Relaxed crystal structures

RbNbWO6 (Imma), relaxed in r2SCAN+rVV10:
{"group": "Imma", "cell": {"a": 7.275, "b": 7.331, "c": 10.357}, "sites": [["Rb", "4e", 0, 0.25, 0.6327], ["Nb", "4a", 0, 0, 0], ["W", "4c", 0.25, 0.25, 0.25], ["O", "4e", 0, 0.25, 0.3084], ["O", "4e", 0, 0.25, 0.9348], ["O", "16j", 0.1912, 0.067, 0.1275]]}

LiWO3F (C2/m), relaxed in r2SCAN+rVV10:
{"group": "C2/m", "cell": {"a": 12.671, "b": 3.701, "c": 6.657, "beta": 106.16}, "sites": [["Li", "4i", 0.0907, 0, 0.693], ["W", "4i", 0.1866, 0, 0.2762], ["O", "4i", 0.1386, 0, 0.0095], ["O", "4i", 0.2749, 0, 0.6505], ["O", "4i", 0.0674, 0, 0.3582], ["F", "4i", 0.351, 0, 0.3005]]}

LiWSbO6 (Pbcn), relaxed in r2SCAN+rVV10:
{"group": "Pbcn", "cell": {"a": 4.612, "b": 16.988, "c": 4.909}, "sites": [["Li", "4c", 0, 0.3932, 0.25], ["Sb", "4c", 0, 0.7192, 0.25], ["W", "4c", 0, 0.0572, 0.25], ["O", "8d", 0.2191, 0.9664, 0.4379], ["O", "8d", 0.2386, 0.2939, 0.4218], ["O", "8d", 0.2393, 0.6273, 0.3979]]}

NaWO3F (P21), relaxed in r2SCAN+rVV10:
{"group": "P2_1", "cell": {"a": 5.897, "b": 4.967, "c": 5.431, "beta": 107.06}, "sites": [["Na", "2a", 0.5055, 0, 0.262], ["W", "2a", 0.0215, 0.9752, 0.7545], ["O", "2a", 0.0967, 0.2926, 0.5518], ["O", "2a", 0.0954, 0.2443, 0.0461], ["O", "2a", 0.314, 0.868, 0.843], ["F", "2a", 0.6972, 0.161, 0.6554]]}

CaWO4 (I41/a), relaxed in r2SCAN+rVV10:
{"group": "I4_1/a", "origin": 2, "cell": {"a": 5.217, "c": 11.263}, "sites": [["Ca", "4b", 0, 0.25, 0.625], ["W", "4a", 0, 0.25, 0.125], ["O", "16f", 0.156, 0.0086, 0.2116]]}

CaWO4 (P2/c), relaxed in r2SCAN+rVV10:
{"group": "P2/c", "cell": {"a": 5.139, "b": 5.617, "c": 5.198, "beta": 94.93}, "sites": [["Ca", "2f", 0.5, 0.728, 0.25], ["W", "2e", 0, 0.1879, 0.25], ["O", "4g", 0.2148, 0.9213, 0.4932], ["O", "4g", 0.2347, 0.3919, 0.3909]]}

BeWO4 (P2/c), relaxed in r2SCAN:
{"group": "P2/c", "cell": {"a": 4.312, "b": 6.494, "c": 4.511, "beta": 94.93}, "sites": [["Be", "2f", 0.5, 0.7749, 0.25], ["W", "2e", 0, 0.1756, 0.25], ["O", "4g", 0.2415, 0.904, 0.4375], ["O", "4g", 0.2685, 0.3305, 0.4729]]}
